Relaxed structures: Fm-3m NaCl(100) on Aem2 Bi2TeO5(100)

3 cells of NaCl(100) on 1 of Bi2TeO5(100), with [001] along [001]; the film is strained by −1.0% and −1.3% in the plane and +0.7% along its normal. The learned potential PET-MAD placed the film on the substrate, for up to three pairs of terminations. DFT then relaxed up to 6 Å on each side of the interface, with the rest of the substrate held and the rest of the film rigid, and the same atoms of each slab alone.

The interface (16 Bi, 21 Cl, 21 Na, 40 O and 8 Te atoms), relaxed in r2SCAN+rVV10:
106
Lattice="5.4944 0 0 2.7472 8.2197 0 0 0 56" pbc="T T F"
O 1.599 2.393 7.619
O 7.108 5.812 7.621
Bi 5.737 4.11 8.202
Te 2.973 1.324 8.316
Te 2.977 6.899 8.314
O 4.063 2.601 9.157
O 4.079 5.635 9.16
O 2.122 0.672 9.848
O 7.615 7.555 9.841
O 6.392 4.103 10.14
Bi 2.832 4.109 11.179
Bi 5.724 1.394 11.304
Bi 5.723 6.827 11.305
O 1.771 2.643 12.356
O 7.265 5.577 12.356
O 1.351 0 12.566
O 4.098 0 12.566
O 4.518 2.643 12.775
O 4.518 5.577 12.775
Bi 2.979 1.397 13.828
Bi 2.979 6.823 13.828
Bi 5.573 4.11 13.954
O 3.633 4.11 14.975
O 4.872 0.735 15.297
O 4.872 7.485 15.297
O 1.323 2.611 15.977
O 6.817 5.608 15.977
Te 5.772 1.31 16.821
Te 5.772 6.91 16.821
Bi 2.903 4.11 16.904
O 4.426 2.386 17.569
O 4.426 5.833 17.569
O 1.679 2.386 19.084
O 7.174 5.833 19.084
Bi 5.65 4.11 19.749
Te 3.025 1.31 19.831
Te 3.025 6.91 19.831
O 4.07 2.611 20.675
O 4.07 5.608 20.675
O 2.125 0.735 21.355
O 7.62 7.485 21.355
O 6.38 4.11 21.678
Bi 2.825 4.11 22.699
Bi 5.727 1.397 22.824
Bi 5.727 6.823 22.824
O 1.771 2.643 23.877
O 7.265 5.577 23.877
O 1.351 0 24.087
O 4.098 0 24.087
O 4.508 2.666 24.288
O 4.508 5.553 24.287
Bi 2.994 1.391 25.338
Bi 2.995 6.828 25.338
Bi 5.571 4.111 25.476
O 5.025 0.825 26.632
O 3.676 4.117 26.562
O 5.027 7.394 26.624
O 1.338 2.668 27.676
O 6.823 5.548 27.682
Te 5.757 1.266 28.292
Te 5.754 6.959 28.288
Bi 3.015 4.113 28.494
O 4.316 2.193 29.046
O 4.307 6.042 29.044
Na 4 1.456 31.384
Na 3.997 6.795 31.381
Cl 1.272 1.407 31.468
Cl 6.764 6.847 31.468
Cl 3.895 4.126 31.747
Na 6.619 4.127 31.761
Na 1.227 1.374 34.323
Cl 3.974 1.384 34.326
Cl 3.973 6.875 34.325
Na 6.72 6.886 34.323
Na 3.938 4.13 34.435
Cl 6.687 4.13 34.439
Cl 1.213 1.391 37.166
Na 3.96 1.391 37.166
Cl 3.96 4.131 37.166
Na 6.707 4.131 37.166
Na 3.96 6.871 37.166
Cl 6.707 6.871 37.166
Na 1.213 1.391 39.961
Cl 3.96 1.391 39.961
Na 3.96 4.131 39.961
Cl 6.707 4.131 39.961
Cl 3.96 6.871 39.961
Na 6.707 6.871 39.961
Cl 1.213 1.391 42.756
Na 3.96 1.391 42.756
Cl 3.96 4.131 42.756
Na 6.707 4.131 42.756
Na 3.96 6.871 42.756
Cl 6.707 6.871 42.756
Cl 3.965 1.393 45.537
Cl 6.712 4.133 45.537
Cl 3.965 6.873 45.537
Na 1.225 1.398 45.567
Na 3.972 4.138 45.567
Na 6.719 6.878 45.567
Na 3.965 1.394 48.287
Na 6.713 4.134 48.287
Na 3.965 6.874 48.287
Cl 1.218 1.392 48.397
Cl 3.965 4.132 48.397
Cl 6.712 6.872 48.397

The strained slab of Fm-3m NaCl(100) alone (21 Cl and 21 Na atoms), relaxed in r2SCAN+rVV10:
42
Lattice="5.4944 0 0 2.7472 8.2197 0 0 0 30.24" pbc="T T F"
Cl 1.209 1.394 6.691
Cl 3.954 4.135 6.687
Cl 6.703 6.876 6.694
Na 3.956 1.393 6.799
Na 6.697 4.136 6.809
Na 3.956 6.88 6.799
Na 1.209 1.392 9.504
Cl 3.954 1.395 9.542
Na 3.955 4.135 9.508
Cl 6.702 4.133 9.544
Cl 3.954 6.873 9.543
Na 6.702 6.879 9.504
Cl 1.205 1.395 12.321
Na 3.952 1.395 12.321
Cl 3.952 4.135 12.321
Na 6.699 4.135 12.321
Na 3.952 6.875 12.321
Cl 6.699 6.875 12.321
Na 1.205 1.395 15.116
Cl 3.952 1.395 15.116
Na 3.952 4.135 15.116
Cl 6.699 4.135 15.116
Cl 3.952 6.875 15.116
Na 6.699 6.875 15.116
Cl 1.205 1.395 17.911
Na 3.952 1.395 17.911
Cl 3.952 4.135 17.911
Na 6.699 4.135 17.911
Na 3.952 6.875 17.911
Cl 6.699 6.875 17.911
Na 1.217 1.401 20.723
Cl 3.957 1.396 20.692
Na 3.964 4.141 20.723
Cl 6.704 4.136 20.692
Cl 3.957 6.876 20.692
Na 6.711 6.881 20.723
Na 3.957 1.397 23.443
Na 6.704 4.137 23.443
Na 3.957 6.877 23.443
Cl 1.21 1.396 23.553
Cl 3.957 4.136 23.553
Cl 6.704 6.875 23.553
